Relaxed structures from a DFT study of these cases:
- bis(cyclopentadienyl)dimethylhafnium adsorbed on hydroxylated monoclinic ZrO2(-111), with 4.5 bridging OH per nm²
- the reaction O-H* + HfCp2Me2 → O-Hf(C5H5)2Me* + CH4 (HfCp2Me2 = bis(cyclopentadienyl)dimethylhafnium) on hydroxylated monoclinic ZrO2(-111), with 4.5 bridging OH per nm²
- the reaction HfCp2Me2 → Hf(C5H5)2Me* + Me* (HfCp2Me2 = bis(cyclopentadienyl)dimethylhafnium) on hydroxylated monoclinic ZrO2(-111), with 4.5 bridging OH per nm²
- the reaction O-H* + HfCp2Me2 → O-Hf(C5H5)Me2* + CpH (HfCp2Me2 = bis(cyclopentadienyl)dimethylhafnium) on hydroxylated monoclinic ZrO2(-111), with 4.5 bridging OH per nm²

They can include metastable forms and reference structures, such as a clean host or a free molecule. Learned potentials proposed many of the starting structures, and made any amorphous part.

A slab (C12H28HfO78Zr36), relaxed in r2SCAN+rVV10 with the first 45 atoms held:
155
Lattice="11.9703 0 0 -4.9808 11.1149 0 0 0 32.5" pbc="T T F"
H 0.136 2.003 6.001
H 6.455 5.707 6.001
H 0.808 9.414 6
H 7.439 2.71 6.131
H 1.79 6.416 6.131
H -3.862 10.115 6.135
O -0.314 2.757 6.399
O 6.005 6.461 6.4
O 0.357 10.167 6.4
O 7.946 3.331 6.665
O 2.297 7.037 6.664
O -3.355 10.739 6.665
O 10.665 0.424 7.316
O 5.014 4.129 7.315
O -0.636 7.834 7.316
O 4.15 0.677 7.63
O 8.146 0.699 7.563
Zr 9.684 2.355 7.648
O -1.501 4.382 7.631
O 2.496 4.404 7.561
Zr 4.033 6.059 7.648
O -3.154 8.109 7.562
O 4.819 8.087 7.63
Zr -1.617 9.764 7.648
Zr 3.741 2.632 8.046
Zr -1.91 6.337 8.046
Zr 4.411 10.042 8.046
Zr 6.226 0.108 8.101
Zr 0.575 3.813 8.1
Zr 6.894 7.518 8.101
O 1.75 2.014 8.175
O 8.07 5.719 8.178
O 2.42 9.424 8.178
Zr 0.501 0.4 8.405
Zr 6.821 4.106 8.405
Zr 1.17 7.811 8.405
O 5.89 2.14 8.743
O 0.24 5.845 8.743
O 6.559 9.55 8.743
O -0.659 2.231 9.026
O 5.661 5.936 9.027
O 0.01 9.641 9.027
O 8.57 3.07 9.241
O 2.919 6.775 9.241
O -2.731 10.48 9.24
O 3.785 2.994 10.003
O -1.845 6.715 9.99
O 4.457 10.422 9.98
O 6.674 0.203 10.31
O 1.045 3.891 10.341
O 7.346 7.586 10.3
O 0.248 0.324 10.539
O 6.562 4.018 10.547
O 0.915 7.717 10.542
Zr 6.228 9.438 10.841
Zr 5.545 2.035 10.861
Zr -0.086 5.733 10.858
O -1.396 4.178 11.033
O 4.241 0.459 11.06
O 4.918 7.877 11.05
Zr 0.401 9.74 11.128
Zr -0.277 2.336 11.173
Zr 6.043 6.034 11.164
Zr 8.619 3.565 11.259
Zr 2.974 7.25 11.256
Zr -2.693 10.939 11.285
O 9.734 1.749 11.393
O 4.077 5.423 11.397
O -1.545 9.135 11.426
Zr 8.428 0.177 11.57
Zr 2.786 3.846 11.63
Zr -2.877 7.574 11.57
O 1.779 1.836 11.935
O 8.114 5.586 11.885
O 2.459 9.284 11.862
O 7.304 2.002 12.115
O 1.653 5.694 12.142
O -4.011 9.387 12.054
O 5.24 10.401 12.405
O 4.547 2.893 12.476
O -1.074 6.632 12.457
O 0.477 10.231 13.149
O -0.241 2.781 13.205
O 6.082 6.439 13.175
O 8.982 3.667 13.403
O 3.298 7.382 13.4
O -2.405 10.976 13.493
O 8.099 0.033 13.673
O 2.408 3.716 13.744
O -3.161 7.472 13.669
Zr 7.813 5.49 14.036
Zr 2.227 9.187 14.015
Zr 1.494 1.743 14.066
Zr 7.79 2.087 14.327
Zr 2.096 5.781 14.333
O 6.593 3.873 14.35
Zr -1.077 7.006 14.402
O 0.927 7.607 14.386
O 6.341 8.824 14.447
Zr -3.633 9.389 14.429
Zr 5.235 10.649 14.364
Zr 4.586 3.256 14.454
O 0.276 0.131 14.604
O 4.17 5.229 14.682
Zr -0.576 10.965 14.669
O 5.859 1.439 14.762
O 9.822 1.517 14.801
Zr -1.356 3.578 14.781
O 0.142 5.204 14.795
Zr 4.963 7.241 14.759
O -1.485 9.04 15.028
O 3.313 1.663 15.084
O -2.34 5.507 15.118
O 3.966 9.18 15.157
O 6.738 6.406 15.739
O 1.076 9.984 15.745
O 0.329 2.599 15.802
O 8.688 3.168 16.05
O 3.057 6.79 16.054
H 7.26 7.14 16.137
H 0.008 1.793 16.227
H 0.685 9.206 16.16
H 8.249 3.953 16.398
O -3.836 8.814 16.383
H 2.658 7.564 16.466
H 5.415 2.648 16.661
H 3.812 3.519 16.818
H -3.002 8.816 16.862
H 2.776 0.519 17.266
C 4.799 3.336 17.257
H -0.494 11.063 17.252
H 5.32 4.289 17.363
C 3.639 0.253 17.882
H 6.77 0.303 17.877
H 1.565 3.03 17.899
H 7.384 2.855 18.364
H -1.609 10.485 18.475
C 6.583 0.836 18.8
C 2.026 2.99 18.878
Hf 4.368 2.045 19.047
H 3.087 4.939 18.999
C 6.888 2.189 19.053
C 2.834 3.995 19.458
H 1.434 0.979 19.617
C 1.965 1.905 19.779
C 5.947 0.308 19.95
H 0.599 10.415 20.063
C 6.425 2.51 20.351
C 3.286 3.526 20.712
H 6.516 3.469 20.838
C 5.855 1.338 20.912
C 2.748 2.226 20.91
H 3.92 4.063 21.401
H 2.891 1.605 21.781
H 5.429 1.25 21.899

A slab (C12H28HfO78Zr36), relaxed in r2SCAN+rVV10 with the first 45 atoms held:
155
Lattice="11.9703 0 0 -4.9808 11.1149 0 0 0 32.5" pbc="T T F"
H 0.136 2.003 6.001
H 6.455 5.707 6.001
H 0.808 9.414 6
H 7.439 2.71 6.131
H 1.79 6.416 6.131
H -3.862 10.115 6.135
O -0.314 2.757 6.399
O 6.005 6.461 6.4
O 0.357 10.167 6.4
O 7.946 3.331 6.665
O 2.297 7.037 6.664
O -3.355 10.739 6.665
O 10.665 0.424 7.316
O 5.014 4.129 7.315
O -0.636 7.834 7.316
O 4.15 0.677 7.63
O 8.146 0.699 7.563
Zr 9.684 2.355 7.648
O -1.501 4.382 7.631
O 2.496 4.404 7.561
Zr 4.033 6.059 7.648
O -3.154 8.109 7.562
O 4.819 8.087 7.63
Zr -1.617 9.764 7.648
Zr 3.741 2.632 8.046
Zr -1.91 6.337 8.046
Zr 4.411 10.042 8.046
Zr 6.226 0.108 8.101
Zr 0.575 3.813 8.1
Zr 6.894 7.518 8.101
O 1.75 2.014 8.175
O 8.07 5.719 8.178
O 2.42 9.424 8.178
Zr 0.501 0.4 8.405
Zr 6.821 4.106 8.405
Zr 1.17 7.811 8.405
O 5.89 2.14 8.743
O 0.24 5.845 8.743
O 6.559 9.55 8.743
O -0.659 2.231 9.026
O 5.661 5.936 9.027
O 0.01 9.641 9.027
O 8.57 3.07 9.241
O 2.919 6.775 9.241
O -2.731 10.48 9.24
O 3.799 3.016 9.986
O -1.854 6.72 9.992
O 4.467 10.419 9.989
O 6.687 0.194 10.316
O 1.032 3.904 10.318
O 7.359 7.607 10.322
O 0.241 0.313 10.545
O 6.562 4.02 10.547
O 0.911 7.727 10.545
Zr 5.563 2.029 10.844
Zr 6.233 9.439 10.845
Zr -0.096 5.74 10.854
O 4.245 0.465 11.004
O -1.407 4.168 11.016
O 4.918 7.873 11.01
Zr -0.284 2.341 11.166
Zr 6.04 6.046 11.171
Zr 0.387 9.749 11.167
Zr 8.618 3.552 11.263
Zr 2.971 7.261 11.259
Zr -2.68 10.97 11.256
O 9.74 1.722 11.413
O 4.095 5.431 11.42
O -1.558 9.141 11.421
Zr 8.425 0.157 11.586
Zr 2.774 3.866 11.579
Zr -2.865 7.565 11.599
O 1.775 1.88 11.874
O 8.097 5.578 11.889
O 2.449 9.282 11.884
O 7.3 1.988 12.112
O 1.656 5.704 12.106
O -3.995 9.405 12.117
O 4.539 2.877 12.44
O 5.212 10.289 12.444
O -1.111 6.591 12.456
O -0.232 2.819 13.194
O 6.091 6.542 13.198
O 0.46 10.269 13.185
O 8.988 3.642 13.392
O 3.347 7.368 13.397
O -2.314 11.095 13.391
O 8.098 0.044 13.694
O 2.448 3.755 13.682
O -3.211 7.454 13.709
Zr 1.521 1.789 14.016
Zr 7.846 5.476 14.022
Zr 2.201 9.186 14.02
O 0.934 7.594 14.247
O 0.269 0.18 14.266
Zr 7.768 2.081 14.331
O 6.586 3.878 14.26
Zr 2.108 5.792 14.314
Zr -3.537 9.5 14.31
Zr 4.598 3.263 14.377
Zr -1.059 6.968 14.42
Zr 5.27 10.666 14.384
O -1.462 8.965 14.727
O 9.838 1.508 14.804
Zr -1.35 3.539 14.786
O 0.197 5.177 14.81
O 4.187 5.22 14.798
Zr 4.971 7.239 14.791
Zr -0.677 10.969 14.757
O 5.84 1.49 14.867
O 6.515 8.901 14.875
O 3.319 1.768 15.119
O -2.327 5.44 15.09
O 3.991 9.166 15.122
O 0.394 2.567 15.768
O 6.718 6.264 15.769
O 1.042 9.963 15.769
O 8.65 3.136 16.036
O 2.981 6.831 16.039
O -2.657 10.537 16.051
H 0.907 3.202 16.279
H 7.248 6.9 16.262
H 1.557 10.581 16.301
H 1.854 0.181 16.417
H 8.209 3.899 16.428
H 2.556 7.586 16.463
H 0.077 8.06 16.672
C -0.572 7.355 17.182
H -2.492 8.469 17.22
C -1.935 7.587 17.507
H 0.805 5.7 17.741
C -0.185 6.13 17.786
C -2.372 6.522 18.326
C -1.292 5.615 18.481
H 1.65 9.04 18.473
H -1.882 10.434 18.503
H 8.611 6.403 18.747
H 2.081 7.407 18.972
H -1.315 4.701 19.054
C 1.516 8.297 19.269
C -1.701 10.041 19.493
Hf -0.642 7.799 19.636
H -3.57 8.901 19.916
H 0.335 10.794 19.983
H 1.988 8.707 20.168
C -2.591 9.223 20.237
C -0.538 10.231 20.273
H 0.365 5.522 20.922
C -0.33 6.298 21.264
C -1.972 8.905 21.465
C -0.7 9.522 21.483
H -1.241 5.782 21.587
H 0.104 6.76 22.156
H -2.381 8.276 22.241
H 0.032 9.438 22.271

A slab (C12H28HfO78Zr36), relaxed in r2SCAN+rVV10 with the first 45 atoms held:
155
Lattice="11.9703 0 0 -4.9808 11.1149 0 0 0 32.5" pbc="T T F"
H 0.136 2.003 6.001
H 6.455 5.707 6.001
H 0.808 9.414 6
H 7.439 2.71 6.131
H 1.79 6.416 6.131
H -3.862 10.115 6.135
O -0.314 2.757 6.399
O 6.005 6.461 6.4
O 0.357 10.167 6.4
O 7.946 3.331 6.665
O 2.297 7.037 6.664
O -3.355 10.739 6.665
O 10.665 0.424 7.316
O 5.014 4.129 7.315
O -0.636 7.834 7.316
O 4.15 0.677 7.63
O 8.146 0.699 7.563
Zr 9.684 2.355 7.648
O -1.501 4.382 7.631
O 2.496 4.404 7.561
Zr 4.033 6.059 7.648
O -3.154 8.109 7.562
O 4.819 8.087 7.63
Zr -1.617 9.764 7.648
Zr 3.741 2.632 8.046
Zr -1.91 6.337 8.046
Zr 4.411 10.042 8.046
Zr 6.226 0.108 8.101
Zr 0.575 3.813 8.1
Zr 6.894 7.518 8.101
O 1.75 2.014 8.175
O 8.07 5.719 8.178
O 2.42 9.424 8.178
Zr 0.501 0.4 8.405
Zr 6.821 4.106 8.405
Zr 1.17 7.811 8.405
O 5.89 2.14 8.743
O 0.24 5.845 8.743
O 6.559 9.55 8.743
O -0.659 2.231 9.026
O 5.661 5.936 9.027
O 0.01 9.641 9.027
O 8.57 3.07 9.241
O 2.919 6.775 9.241
O -2.731 10.48 9.24
O 3.799 3.016 9.986
O -1.854 6.72 9.992
O 4.467 10.419 9.99
O 6.687 0.193 10.316
O 1.031 3.904 10.318
O 7.359 7.607 10.323
O 0.241 0.313 10.545
O 6.562 4.02 10.547
O 0.911 7.727 10.545
Zr 5.563 2.029 10.844
Zr 6.232 9.439 10.845
Zr -0.096 5.74 10.854
O 4.245 0.465 11.004
O -1.407 4.169 11.016
O 4.918 7.873 11.01
Zr -0.284 2.341 11.166
Zr 6.039 6.047 11.171
Zr 0.387 9.749 11.167
Zr 8.618 3.552 11.263
Zr 2.97 7.262 11.259
Zr -2.68 10.97 11.257
O 9.74 1.721 11.413
O 4.094 5.431 11.42
O -1.559 9.141 11.422
Zr 8.425 0.157 11.587
Zr 2.774 3.866 11.579
Zr -2.866 7.565 11.599
O 1.774 1.881 11.874
O 8.097 5.578 11.889
O 2.448 9.282 11.885
O 7.299 1.988 12.112
O 1.655 5.704 12.106
O -3.995 9.405 12.118
O 4.538 2.877 12.44
O 5.212 10.289 12.444
O -1.112 6.591 12.457
O -0.232 2.819 13.194
O 6.09 6.541 13.198
O 0.459 10.268 13.186
O 8.987 3.641 13.392
O 3.347 7.368 13.397
O -2.314 11.096 13.391
O 8.097 0.044 13.694
O 2.447 3.755 13.682
O -3.212 7.454 13.709
Zr 1.521 1.789 14.016
Zr 7.845 5.476 14.022
Zr 2.2 9.186 14.021
O 0.933 7.593 14.25
O 0.269 0.18 14.268
Zr 7.767 2.081 14.331
O 6.585 3.878 14.26
Zr 2.108 5.792 14.314
Zr -3.538 9.5 14.309
Zr 4.597 3.263 14.377
Zr -1.059 6.968 14.421
Zr 5.27 10.666 14.384
O -1.463 8.965 14.725
O 9.837 1.508 14.805
Zr -1.351 3.538 14.785
O 0.198 5.177 14.811
O 4.187 5.221 14.798
Zr 4.97 7.24 14.791
Zr -0.679 10.969 14.759
O 5.839 1.49 14.867
O 6.514 8.901 14.877
O 3.318 1.769 15.12
O -2.327 5.439 15.087
O 3.991 9.167 15.122
O 0.393 2.567 15.768
O 6.717 6.264 15.769
O 1.041 9.963 15.77
O 8.65 3.136 16.035
O 2.982 6.832 16.04
O -2.653 10.538 16.05
H 0.905 3.206 16.275
H 7.248 6.902 16.26
H 1.556 10.579 16.302
H 1.861 0.184 16.417
H 8.209 3.899 16.429
H 2.556 7.586 16.466
H 0.068 8.051 16.684
C -0.59 7.349 17.184
H -2.504 8.474 17.212
C -1.955 7.587 17.499
H 0.772 5.683 17.747
C -0.216 6.117 17.783
C -2.406 6.517 18.303
C -1.334 5.602 18.461
H 1.581 9.063 18.484
H -2.019 10.397 18.575
H 8.571 6.399 18.712
H -1.368 4.684 19.027
H 2.028 7.43 18.967
C 1.458 8.314 19.276
Hf -0.689 7.777 19.642
C -1.807 9.994 19.555
H -3.637 8.8 20.007
H 0.22 10.792 20.007
H 1.933 8.719 20.175
C -2.658 9.143 20.307
C -0.631 10.203 20.31
H 0.344 5.483 20.878
C -0.348 6.253 21.24
C -2.002 8.827 21.517
C -0.747 9.475 21.514
H -1.254 5.731 21.568
H 0.096 6.705 22.132
H -2.378 8.18 22.295
H 0.005 9.4 22.284

A slab (C12H28HfO78Zr36), relaxed in r2SCAN+rVV10 with the first 45 atoms held:
155
Lattice="11.9703 0 0 -4.9808 11.1149 0 0 0 32.5" pbc="T T F"
H 0.136 2.003 6.001
H 6.455 5.707 6.001
H 0.808 9.414 6
H 7.439 2.71 6.131
H 1.79 6.416 6.131
H -3.862 10.115 6.135
O -0.314 2.757 6.399
O 6.005 6.461 6.4
O 0.357 10.167 6.4
O 7.946 3.331 6.665
O 2.297 7.037 6.664
O -3.355 10.739 6.665
O 10.665 0.424 7.316
O 5.014 4.129 7.315
O -0.636 7.834 7.316
O 4.15 0.677 7.63
O 8.146 0.699 7.563
Zr 9.684 2.355 7.648
O -1.501 4.382 7.631
O 2.496 4.404 7.561
Zr 4.033 6.059 7.648
O -3.154 8.109 7.562
O 4.819 8.087 7.63
Zr -1.617 9.764 7.648
Zr 3.741 2.632 8.046
Zr -1.91 6.337 8.046
Zr 4.411 10.042 8.046
Zr 6.226 0.108 8.101
Zr 0.575 3.813 8.1
Zr 6.894 7.518 8.101
O 1.75 2.014 8.175
O 8.07 5.719 8.178
O 2.42 9.424 8.178
Zr 0.501 0.4 8.405
Zr 6.821 4.106 8.405
Zr 1.17 7.811 8.405
O 5.89 2.14 8.743
O 0.24 5.845 8.743
O 6.559 9.55 8.743
O -0.659 2.231 9.026
O 5.661 5.936 9.027
O 0.01 9.641 9.027
O 8.57 3.07 9.241
O 2.919 6.775 9.241
O -2.731 10.48 9.24
O 3.787 2.994 10.004
O -1.844 6.718 9.989
O 4.458 10.425 9.978
O 6.673 0.205 10.311
O 1.045 3.89 10.34
O 7.347 7.587 10.299
O 0.249 0.325 10.54
O 6.562 4.019 10.546
O 0.913 7.717 10.543
Zr 6.229 9.438 10.839
Zr 5.545 2.036 10.861
Zr -0.086 5.735 10.859
O -1.397 4.178 11.025
O 4.918 7.877 11.043
O 4.241 0.458 11.058
Zr 0.399 9.741 11.131
Zr -0.277 2.338 11.173
Zr 6.043 6.035 11.166
Zr 8.62 3.569 11.257
Zr 2.974 7.25 11.254
Zr -2.692 10.941 11.286
O 9.734 1.751 11.398
O 4.08 5.421 11.399
O -1.544 9.135 11.431
Zr 8.428 0.178 11.567
Zr 2.787 3.845 11.629
Zr -2.877 7.572 11.57
O 1.78 1.839 11.934
O 8.112 5.588 11.885
O 2.457 9.286 11.856
O 7.304 2.006 12.114
O 1.657 5.689 12.134
O -4.011 9.388 12.054
O 5.239 10.399 12.4
O 4.55 2.887 12.483
O -1.088 6.619 12.458
O -0.237 2.792 13.203
O 6.083 6.448 13.177
O 0.472 10.237 13.159
O 8.989 3.676 13.401
O 3.321 7.379 13.391
O -2.405 10.983 13.492
O 8.099 0.039 13.668
O 2.414 3.717 13.746
O -3.162 7.476 13.671
Zr 7.817 5.498 14.038
Zr 2.227 9.173 14.005
Zr 1.503 1.746 14.064
Zr 7.794 2.095 14.313
O 6.593 3.88 14.331
Zr 2.09 5.782 14.327
O 0.918 7.608 14.291
Zr -1.074 7.018 14.403
Zr -3.635 9.396 14.421
Zr 5.234 10.653 14.357
Zr 4.592 3.261 14.46
O 6.337 8.83 14.451
O 0.275 0.137 14.597
O 4.17 5.232 14.704
Zr -0.574 10.944 14.693
O 5.882 1.453 14.833
O 9.821 1.522 14.802
Zr -1.353 3.586 14.78
O 0.146 5.213 14.806
Zr 4.96 7.246 14.76
O -1.489 9.052 15.011
O 3.326 1.657 15.081
O -2.337 5.511 15.119
O 3.961 9.194 15.16
O 6.738 6.411 15.74
O 1.138 9.975 15.736
O 0.326 2.593 15.799
O 2.999 6.812 16.033
O 8.676 3.162 16.05
H 7.261 7.145 16.135
H -0.009 1.778 16.196
H 1.674 10.638 16.183
H 8.229 3.933 16.42
H 2.553 7.571 16.426
O -3.825 8.823 16.378
H 5.417 2.714 16.697
H 3.807 3.569 16.826
H -2.985 8.812 16.847
H 4.597 0.066 17.218
H 2.853 0.51 17.28
C 4.786 3.394 17.285
H 5.298 4.353 17.39
C 3.743 0.29 17.874
H 7.344 1.86 17.901
H 1.503 2.844 17.86
H -1.42 10.487 18.442
C 1.957 2.88 18.842
C 6.86 1.734 18.86
H 2.874 4.904 18.867
H 1.304 10.698 18.895
Hf 4.354 2.105 19.071
C 6.31 0.546 19.384
C 2.686 3.967 19.371
H 1.503 0.872 19.683
H 6.975 3.791 19.702
C 1.964 1.841 19.799
C 6.673 2.761 19.817
C 3.161 3.598 20.649
C 5.772 0.836 20.662
C 6.018 2.204 20.935
C 2.713 2.276 20.916
H 5.282 0.134 21.319
H 3.747 4.217 21.311
H 2.903 1.71 21.816
H 5.741 2.729 21.836

A slab (C12H28HfO78Zr36), relaxed in r2SCAN+rVV10 with the first 45 atoms held:
155
Lattice="11.9703 0 0 -4.9808 11.1149 0 0 0 32.5" pbc="T T F"
H 0.136 2.003 6.001
H 6.455 5.707 6.001
H 0.808 9.414 6
H 7.439 2.71 6.131
H 1.79 6.416 6.131
H -3.862 10.115 6.135
O -0.314 2.757 6.399
O 6.005 6.461 6.4
O 0.357 10.167 6.4
O 7.946 3.331 6.665
O 2.297 7.037 6.664
O -3.355 10.739 6.665
O 10.665 0.424 7.316
O 5.014 4.129 7.315
O -0.636 7.834 7.316
O 4.15 0.677 7.63
O 8.146 0.699 7.563
Zr 9.684 2.355 7.648
O -1.501 4.382 7.631
O 2.496 4.404 7.561
Zr 4.033 6.059 7.648
O -3.154 8.109 7.562
O 4.819 8.087 7.63
Zr -1.617 9.764 7.648
Zr 3.741 2.632 8.046
Zr -1.91 6.337 8.046
Zr 4.411 10.042 8.046
Zr 6.226 0.108 8.101
Zr 0.575 3.813 8.1
Zr 6.894 7.518 8.101
O 1.75 2.014 8.175
O 8.07 5.719 8.178
O 2.42 9.424 8.178
Zr 0.501 0.4 8.405
Zr 6.821 4.106 8.405
Zr 1.17 7.811 8.405
O 5.89 2.14 8.743
O 0.24 5.845 8.743
O 6.559 9.55 8.743
O -0.659 2.231 9.026
O 5.661 5.936 9.027
O 0.01 9.641 9.027
O 8.57 3.07 9.241
O 2.919 6.775 9.241
O -2.731 10.48 9.24
O 3.789 2.995 9.993
O -1.849 6.723 9.986
O 4.466 10.424 9.982
O 6.675 0.199 10.314
O 1.037 3.891 10.327
O 7.352 7.598 10.309
O 0.248 0.318 10.543
O 6.559 4.017 10.544
O 0.909 7.724 10.544
Zr 5.557 2.032 10.845
Zr 6.232 9.44 10.84
Zr -0.089 5.737 10.85
O -1.4 4.171 11.017
O 4.921 7.874 11.028
O 4.243 0.459 11.054
Zr -0.281 2.335 11.175
Zr 6.036 6.039 11.172
Zr 0.395 9.746 11.166
Zr 8.621 3.562 11.257
Zr 2.97 7.258 11.255
Zr -2.683 10.951 11.282
O 9.739 1.737 11.407
O 4.082 5.424 11.403
O -1.552 9.137 11.44
Zr 8.426 0.167 11.574
Zr 2.772 3.859 11.595
Zr -2.879 7.566 11.572
O 1.778 1.846 11.918
O 8.102 5.582 11.876
O 2.463 9.285 11.859
O 7.304 1.999 12.109
O 1.649 5.703 12.112
O -4.002 9.401 12.089
O 4.545 2.895 12.441
O -1.113 6.594 12.445
O 5.226 10.342 12.417
O -0.237 2.808 13.206
O 6.077 6.47 13.193
O 0.481 10.238 13.192
O 8.995 3.669 13.394
O 3.347 7.367 13.39
O -2.345 11.036 13.519
O 8.104 0.048 13.672
O 2.425 3.755 13.688
O -3.205 7.452 13.673
Zr 7.835 5.481 14.025
Zr 2.225 9.177 14.01
Zr 1.504 1.769 14.055
O 0.924 7.595 14.233
Zr 7.795 2.089 14.317
O 6.594 3.867 14.279
Zr 2.095 5.792 14.323
O 0.283 0.148 14.427
Zr 4.594 3.28 14.379
Zr -1.065 7.001 14.384
Zr -3.559 9.422 14.361
Zr 5.258 10.663 14.364
O 6.397 8.839 14.652
O 9.837 1.526 14.786
Zr -1.355 3.562 14.797
O 4.164 5.212 14.799
Zr 4.959 7.248 14.783
O -1.5 8.978 14.849
Zr -0.559 11.018 14.775
O 5.858 1.487 14.852
O 0.173 5.219 14.863
O 3.327 1.773 15.089
O -2.332 5.49 15.12
O 3.976 9.194 15.144
O 6.711 6.276 15.733
O 1.15 9.943 15.729
O 0.383 2.615 15.778
O 8.676 3.154 16.031
O 2.982 6.855 16.015
H 0.886 3.246 16.303
H 8.221 3.904 16.432
H 7.192 6.812 16.376
H 2.542 7.609 16.424
H 1.643 10.47 16.364
O -3.663 9.34 16.489
H 7.375 9.128 16.621
H 2.794 0.288 16.715
H -1.216 9.833 16.673
C -1.512 10.72 17.22
H 4.291 0.12 17.719
H 0.319 1.03 17.681
H -2.235 6.567 17.749
H -0.206 8.326 17.683
H 6.159 8.588 17.907
H 7.201 7.182 18.177
C -1.944 7.239 18.546
C -0.883 8.161 18.509
C 6.986 8.199 18.529
C 0.662 0.637 18.629
Hf -3.038 9.55 18.638
H 2.679 1.556 18.837
C 1.913 0.912 19.236
H 5.961 10.48 19.304
H 6.544 8.066 19.524
C 6.948 10.874 19.478
C -0.878 8.878 19.73
C -2.576 7.351 19.813
H -0.189 9.664 20.002
H 8.551 6.773 20.152
C 1.99 0.187 20.439
C -1.906 8.347 20.546
C -4.197 10.569 20.585
H 2.822 0.189 21.127
H 7.515 9.917 21.405
H -2.148 8.665 21.548

A slab (C12H28HfO78Zr36), relaxed in r2SCAN+rVV10 with the first 45 atoms held:
155
Lattice="11.9703 0 0 -4.9808 11.1149 0 0 0 32.5" pbc="T T F"
H 0.136 2.003 6.001
H 6.455 5.707 6.001
H 0.808 9.414 6
H 7.439 2.71 6.131
H 1.79 6.416 6.131
H -3.862 10.115 6.135
O -0.314 2.757 6.399
O 6.005 6.461 6.4
O 0.357 10.167 6.4
O 7.946 3.331 6.665
O 2.297 7.037 6.664
O -3.355 10.739 6.665
O 10.665 0.424 7.316
O 5.014 4.129 7.315
O -0.636 7.834 7.316
O 4.15 0.677 7.63
O 8.146 0.699 7.563
Zr 9.684 2.355 7.648
O -1.501 4.382 7.631
O 2.496 4.404 7.561
Zr 4.033 6.059 7.648
O -3.154 8.109 7.562
O 4.819 8.087 7.63
Zr -1.617 9.764 7.648
Zr 3.741 2.632 8.046
Zr -1.91 6.337 8.046
Zr 4.411 10.042 8.046
Zr 6.226 0.108 8.101
Zr 0.575 3.813 8.1
Zr 6.894 7.518 8.101
O 1.75 2.014 8.175
O 8.07 5.719 8.178
O 2.42 9.424 8.178
Zr 0.501 0.4 8.405
Zr 6.821 4.106 8.405
Zr 1.17 7.811 8.405
O 5.89 2.14 8.743
O 0.24 5.845 8.743
O 6.559 9.55 8.743
O -0.659 2.231 9.026
O 5.661 5.936 9.027
O 0.01 9.641 9.027
O 8.57 3.07 9.241
O 2.919 6.775 9.241
O -2.731 10.48 9.24
O 3.797 3.014 9.982
O -1.856 6.717 9.993
O 4.472 10.436 9.994
O 6.689 0.189 10.314
O 1.031 3.899 10.303
O 7.354 7.608 10.327
O 0.241 0.311 10.541
O 6.565 4.024 10.544
O 0.912 7.726 10.548
Zr 5.565 2.026 10.839
Zr -0.095 5.734 10.847
Zr 6.221 9.448 10.868
O 4.249 0.461 11.018
O -1.412 4.17 11.011
O 4.913 7.881 11.017
Zr -0.273 2.33 11.127
Zr 6.04 6.049 11.174
Zr 0.392 9.749 11.169
Zr 8.612 3.559 11.272
Zr 2.967 7.262 11.261
Zr -2.677 10.954 11.258
O 9.754 1.74 11.443
O 4.092 5.435 11.413
O -1.559 9.127 11.414
Zr 8.437 0.162 11.595
Zr 2.775 3.867 11.574
Zr -2.878 7.565 11.599
O 1.791 1.864 11.862
O 8.09 5.577 11.901
O 2.458 9.293 11.887
O 7.3 1.989 12.09
O 1.649 5.693 12.103
O -3.999 9.404 12.122
O 4.546 2.904 12.422
O -1.113 6.572 12.461
O 5.213 10.322 12.476
O -0.151 2.914 13.122
O 6.098 6.555 13.2
O 0.437 10.212 13.19
O 8.94 3.67 13.446
O 3.333 7.348 13.383
O -2.308 11.067 13.395
O 8.11 0.068 13.72
O 2.456 3.748 13.678
O -3.203 7.453 13.705
Zr 1.566 1.765 14.008
Zr 2.184 9.177 14.021
Zr 7.834 5.501 14.061
O 0.25 0.218 14.256
Zr 7.741 2.059 14.343
O 6.583 3.876 14.345
Zr 2.144 5.794 14.32
O 0.934 7.582 14.273
Zr -3.563 9.497 14.345
Zr 4.587 3.253 14.364
Zr -1.059 6.965 14.404
Zr 5.245 10.723 14.447
Zr -1.231 3.577 14.642
O 5.768 1.449 14.74
O 9.846 1.674 14.781
O 4.183 5.218 14.795
Zr 4.973 7.269 14.785
O -1.467 8.915 14.802
O 6.481 8.955 14.818
Zr -0.683 10.944 14.782
O 0.219 5.203 14.858
O 3.307 1.77 15.136
O -2.315 5.404 15.135
O 3.984 9.154 15.063
O 0.422 2.582 15.722
O 6.718 6.356 15.729
O 1.067 9.983 15.756
O 3.024 6.855 16.029
O -2.66 10.554 16.019
H 0.935 3.22 16.231
H 1.588 10.601 16.283
H 1.878 0.186 16.439
O 7.951 2.624 16.382
H 2.574 7.607 16.432
H 7.326 3.351 16.49
H 8.488 0.014 16.584
H 6.721 5.878 16.572
H 10.101 0.712 16.875
C 9.178 0.374 17.358
H 5.416 1.119 17.497
H 6.272 4.263 17.658
H -0.627 2.144 17.798
H 7.907 4.99 17.774
H -1.71 4.589 18.01
H 4.435 10.629 17.994
C 7.194 4.314 18.266
H 2.093 10.31 18.423
C 5.927 1.107 18.45
Hf 8.24 2.185 18.579
C 10.766 2.513 18.631
C 10.203 3.795 18.742
C 6.809 0.11 18.926
H 6.891 4.796 19.201
C 5.839 2.116 19.435
H 5.236 3.007 19.375
C 10.408 1.773 19.786
H 10.681 0.749 19.988
C 9.51 3.864 19.981
C 7.297 0.521 20.183
H 8.972 4.719 20.357
C 6.69 1.765 20.5
C 9.667 2.626 20.632
H 3.012 11.088 20.8
H 6.833 2.338 21.403
H 9.268 2.364 21.599
